Relaxed crystal structures

Fe3O2(BO3) (P2/m), relaxed in r2SCAN+U:
{"group": "P2/m", "cell": {"a": 5.499, "b": 3.083, "c": 10.66, "beta": 93.3}, "sites": [["Fe", "1a", 0, 0, 0], ["Fe", "1c", 0, 0, 0.5], ["Fe", "1d", 0.5, 0, 0], ["Fe", "1h", 0.5, 0.5, 0.5], ["Fe", "2n", 0.2214, 0.5, 0.772], ["B", "2m", 0.2829, 0, 0.2573], ["O", "2m", 0.0592, 0, 0.1923], ["O", "2m", 0.2944, 0, 0.3872], ["O", "2m", 0.505, 0, 0.8048], ["O", "2n", 0.1807, 0.5, 0.5883], ["O", "2n", 0.2368, 0.5, 0.9687]]}

Fe3ScRh2O9 (P63/mcm), relaxed in r2SCAN+U:
{"group": "P6_3/mcm", "cell": {"a": 5.602, "c": 12.113}, "sites": [["Sc", "2b", 0, 0, 0], ["Rh", "4d", "1/3", "2/3", 0], ["Fe", "6g", 0.3371, 0, 0.25], ["O", "2a", 0, 0, 0.25], ["O", "4c", "1/3", "2/3", 0.25], ["O", "12k", 0.3414, 0, 0.0812]]}

NaFe3Pt2O9 (P63/mcm), relaxed in r2SCAN+U:
{"group": "P6_3/mcm", "cell": {"a": 5.635, "c": 12.111}, "sites": [["Na", "2b", 0, 0, 0], ["Pt", "4d", "1/3", "2/3", 0], ["Fe", "6g", 0.3363, 0, 0.25], ["O", "2a", 0, 0, 0.25], ["O", "4c", "1/3", "2/3", 0.25], ["O", "12k", 0.3631, 0, 0.0826]]}

NaFe3Pt2O9 (R-3c), relaxed in r2SCAN+U:
{"group": "R-3c", "cell": {"a": 5.635, "c": 36.279}, "sites": [["Na", "6b", 0, 0, 0], ["Pt", "12c", 0, 0, 0.3332], ["Fe", "18e", 0.3327, 0, 0.25], ["O", "6a", 0, 0, 0.25], ["O", "12c", 0, 0, 0.0794], ["O", "36f", 0.3639, 0.366, 0.0277]]}

NaFe3Pd2O9 (R-3c), relaxed in r2SCAN+U:
{"group": "R-3c", "cell": {"a": 5.63, "c": 36.021}, "sites": [["Na", "6b", 0, 0, 0], ["Pd", "12c", 0, 0, 0.3331], ["Fe", "18e", 0.3328, 0, 0.25], ["O", "6a", 0, 0, 0.25], ["O", "12c", 0, 0, 0.0787], ["O", "36f", 0.3669, 0.3704, 0.0281]]}

Fe3InRh2O9 (R-3c), relaxed in r2SCAN+U:
{"group": "R-3c", "cell": {"a": 5.645, "c": 36.196}, "sites": [["In", "6b", 0, 0, 0], ["Rh", "12c", 0, 0, 0.3333], ["Fe", "18e", 0.3317, 0, 0.25], ["O", "6a", 0, 0, 0.25], ["O", "12c", 0, 0, 0.0796], ["O", "36f", 0.3486, 0.3509, 0.027]]}

Fe3GaRh2O9 (R-3c), relaxed in r2SCAN+U:
{"group": "R-3c", "cell": {"a": 5.55, "c": 36.095}, "sites": [["Ga", "6b", 0, 0, 0], ["Rh", "12c", 0, 0, 0.3333], ["Fe", "18e", 0.3329, 0, 0.25], ["O", "6a", 0, 0, 0.25], ["O", "12c", 0, 0, 0.0822], ["O", "36f", 0.3309, 0.3315, 0.0262]]}

Fe6InRh5O18 (P-31m), relaxed in r2SCAN+U:
{"group": "P-31m", "cell": {"a": 5.602, "c": 12.088}, "sites": [["In", "1a", 0, 0, 0], ["Rh", "2c", "1/3", "2/3", 0], ["Rh", "1b", 0, 0, 0.5], ["Rh", "2d", "1/3", "2/3", 0.5], ["Fe", "6k", 0.3351, 0, 0.2514], ["O", "2e", 0, 0, 0.244], ["O", "4h", "1/3", "2/3", 0.2546], ["O", "6k", 0.3493, 0, 0.0822], ["O", "6k", 0.3326, 0, 0.4221]]}

Fe6InRh5O18 (P3), relaxed in r2SCAN+U:
{"group": "P3", "cell": {"a": 5.135, "c": 13.883}, "sites": [["Fe", "1a", 0, 0, 0.357], ["Fe", "1a", 0, 0, 0.8524], ["Fe", "1c", "2/3", "1/3", 0.6889], ["Fe", "1c", "2/3", "1/3", 0.1997], ["Fe", "1b", "1/3", "2/3", 0.0167], ["Fe", "1b", "1/3", "2/3", 0.5245], ["In", "1a", 0, 0, 0.144], ["Rh", "1a", 0, 0, 0.6552], ["Rh", "1c", "2/3", "1/3", 0.4906], ["Rh", "1c", "2/3", "1/3", 0.9865], ["Rh", "1b", "1/3", "2/3", 0.8205], ["Rh", "1b", "1/3", "2/3", 0.3285], ["O", "3d", 0.3107, 0.0052, 0.256], ["O", "3d", 0.9943, 0.6915, 0.7504], ["O", "3d", 0.9742, 0.3396, 0.5859], ["O", "3d", 0.6405, 0.0259, 0.0827], ["O", "3d", 0.6455, 0.6759, 0.9159], ["O", "3d", 0.324, 0.3559, 0.4216]]}
